Relaxed structures: Fm-3m LiF(100) on R-3m YOF(0001)

5 cells of LiF(100) on 3 of YOF(0001), with [001] along [1-210]; the film is strained by −0.8% and −4.5% in the plane and +2.2% along its normal. The learned potential PET-MAD placed the film on the substrate, for up to three pairs of terminations. DFT then relaxed up to 6 Å on each side of the interface, with the rest of the substrate held and the rest of the film rigid, and the same atoms of each slab alone.

The interface (63 F, 45 Li, 18 O and 18 Y atoms), relaxed in r2SCAN+rVV10:
144
Lattice="3.786 0 0 -1.893 9.8364 0 0 0 50.4" pbc="T T F"
F 1.896 1.097 7.192
F 0.003 4.375 7.192
F 1.896 7.654 7.192
Y 0 2.186 8.255
Y 1.893 5.464 8.255
Y 0 8.743 8.255
O 0.002 0 8.825
O 1.894 3.279 8.825
O 0.002 6.558 8.825
O 0.001 2.186 10.51
O 1.894 5.465 10.51
O 0.001 8.744 10.51
Y 3.785 0.001 11.073
Y 1.892 3.279 11.073
Y -0.001 6.558 11.073
F 1.893 1.093 12.132
F 0 4.372 12.132
F 1.893 7.651 12.132
F 0 0 13.489
F 1.893 3.279 13.489
F 0 6.558 13.489
Y 1.893 1.093 14.535
Y 0 4.372 14.535
Y 1.893 7.651 14.535
O 0 2.186 15.091
O 1.893 5.465 15.091
O 0 8.743 15.091
O 1.893 1.093 16.808
O 0 4.372 16.808
O 1.893 7.651 16.808
Y 0 2.186 17.363
Y 1.893 5.465 17.363
Y 0 8.743 17.363
F 0 0 18.41
F 1.893 3.279 18.41
F 0 6.558 18.41
F 0 2.203 19.779
F 1.892 5.443 19.776
F 0 8.743 19.77
Y 3.785 0 20.789
Y -0.001 6.537 20.822
Y 1.892 3.292 20.855
O 1.892 1.106 21.362
O -0.001 4.372 21.432
O 1.892 7.628 21.352
O 1.892 9.799 23.006
O 1.892 3.269 23.141
O -0.001 6.594 23.084
Y 1.892 1.074 23.596
Y 1.892 7.659 23.586
Y -0.002 4.378 23.733
F 1.892 5.517 24.619
F -0.002 1.982 24.671
F -0.002 8.853 24.741
F -0.004 4.056 26.236
Li -0.004 1.735 26.586
F 1.889 1.837 26.714
Li -0.004 9.49 26.71
Li 1.889 3.905 26.765
F 1.889 9.606 26.87
Li -0.005 5.785 27.067
F -0.005 7.64 27.089
F 1.888 5.779 27.171
Li 1.888 7.67 27.198
Li 1.888 1.791 28.755
F -0.005 1.84 28.851
F 1.888 3.736 28.862
Li 1.888 9.722 28.892
Li 1.887 5.709 29.048
F -0.005 9.695 28.959
Li -0.006 3.735 29.102
F -0.005 5.68 29.068
Li -0.006 7.727 29.055
F 1.888 7.724 29.084
Li -0.006 1.776 30.996
F 1.887 1.814 30.999
F -0.006 3.745 31.016
Li -0.005 5.739 31.045
F 1.887 5.706 31.044
F -0.006 7.706 31.045
Li 1.887 7.728 31.041
Li -0.006 9.697 30.978
F 1.887 9.691 31.014
Li 1.887 3.737 31.05
F -0.006 1.798 33.054
Li 1.887 1.798 33.054
Li -0.006 3.765 33.054
F 1.887 3.765 33.054
F -0.006 5.733 33.054
Li 1.887 5.733 33.054
Li -0.006 7.7 33.054
F 1.887 7.7 33.054
F -0.006 9.667 33.054
Li 1.887 9.667 33.054
Li -0.006 1.798 35.081
F 1.887 1.798 35.081
F -0.006 3.765 35.081
Li 1.887 3.765 35.081
Li -0.006 5.733 35.081
F 1.887 5.733 35.081
F -0.006 7.7 35.081
Li 1.887 7.7 35.081
Li -0.006 9.667 35.081
F 1.887 9.667 35.081
F -0.006 1.798 37.107
Li 1.887 1.798 37.107
Li -0.006 3.765 37.107
F 1.887 3.765 37.107
F -0.006 5.733 37.107
Li 1.887 5.733 37.107
Li -0.006 7.7 37.107
F 1.887 7.7 37.107
F -0.006 9.667 37.107
Li 1.887 9.667 37.107
Li -0.006 1.798 39.134
F 1.887 1.798 39.134
F -0.006 3.765 39.134
Li 1.887 3.765 39.134
Li -0.006 5.733 39.134
F 1.887 5.733 39.134
F -0.006 7.7 39.134
Li 1.887 7.7 39.134
Li -0.006 9.667 39.134
F 1.887 9.667 39.134
F -0.004 1.798 41.166
Li 1.889 1.799 41.171
Li -0.004 3.766 41.171
F 1.889 3.765 41.166
F -0.004 5.732 41.166
Li 1.889 5.733 41.171
Li -0.004 7.701 41.171
F 1.889 7.7 41.166
F -0.004 9.667 41.166
Li 1.889 9.668 41.171
Li -0.003 1.796 43.146
Li 1.89 3.763 43.146
Li -0.003 5.731 43.146
Li 1.89 7.698 43.146
Li -0.003 9.665 43.146
F 1.89 1.798 43.227
F -0.003 3.765 43.227
F 1.89 5.733 43.227
F -0.003 7.7 43.227
F 1.89 9.667 43.227

The strained slab of Fm-3m LiF(100) alone (45 F and 45 Li atoms), relaxed in r2SCAN+rVV10:
90
Lattice="3.786 0 0 -1.893 9.8364 0 0 0 30.24" pbc="T T F"
Li -0.006 1.792 7.048
F 1.887 1.792 6.989
F -0.006 3.76 6.99
Li 1.887 3.76 7.049
Li -0.006 5.726 7.048
F 1.887 5.727 6.989
F -0.006 7.694 6.989
Li 1.887 7.692 7.049
Li -0.006 9.66 7.048
F 1.887 9.662 6.99
F -0.007 1.792 9.038
Li 1.886 1.792 9.027
Li -0.007 3.759 9.026
F 1.886 3.76 9.038
F -0.007 5.727 9.038
Li 1.887 5.727 9.029
Li -0.007 7.693 9.028
F 1.886 7.694 9.038
F -0.007 9.662 9.038
Li 1.887 9.661 9.023
Li -0.008 1.792 11.068
F 1.885 1.793 11.066
F -0.007 3.76 11.066
Li 1.885 3.76 11.066
Li -0.008 5.727 11.067
F 1.885 5.728 11.066
F -0.007 7.695 11.066
Li 1.885 7.696 11.067
Li -0.007 9.662 11.065
F 1.886 9.662 11.067
F -0.008 1.794 13.095
Li 1.884 1.794 13.095
Li -0.008 3.761 13.095
F 1.885 3.761 13.095
F -0.008 5.729 13.095
Li 1.885 5.729 13.095
Li -0.008 7.696 13.095
F 1.885 7.696 13.095
F -0.008 9.663 13.095
Li 1.884 9.663 13.095
Li -0.008 1.794 15.121
F 1.884 1.794 15.121
F -0.008 3.761 15.121
Li 1.885 3.761 15.121
Li -0.008 5.729 15.121
F 1.885 5.729 15.121
F -0.008 7.696 15.121
Li 1.885 7.696 15.121
Li -0.008 9.663 15.121
F 1.884 9.663 15.121
F -0.008 1.794 17.148
Li 1.884 1.794 17.148
Li -0.008 3.761 17.148
F 1.885 3.761 17.148
F -0.008 5.729 17.148
Li 1.885 5.729 17.148
Li -0.008 7.696 17.148
F 1.885 7.696 17.148
F -0.008 9.663 17.148
Li 1.884 9.663 17.148
Li -0.008 1.794 19.174
F 1.884 1.794 19.174
F -0.008 3.761 19.174
Li 1.885 3.761 19.174
Li -0.008 5.729 19.174
F 1.885 5.729 19.174
F -0.008 7.696 19.174
Li 1.885 7.696 19.174
Li -0.008 9.663 19.174
F 1.884 9.663 19.174
F -0.006 1.794 21.206
Li 1.887 1.795 21.212
Li -0.006 3.762 21.212
F 1.887 3.761 21.206
F -0.006 5.728 21.206
Li 1.887 5.729 21.212
Li -0.007 7.697 21.212
F 1.887 7.696 21.206
F -0.006 9.663 21.206
Li 1.887 9.664 21.212
Li -0.005 1.792 23.186
Li 1.888 3.759 23.186
Li -0.005 5.726 23.186
Li 1.888 7.694 23.186
Li -0.005 9.661 23.186
F 1.888 1.794 23.267
F -0.005 3.761 23.267
F 1.888 5.729 23.267
F -0.005 7.696 23.267
F 1.888 9.663 23.267
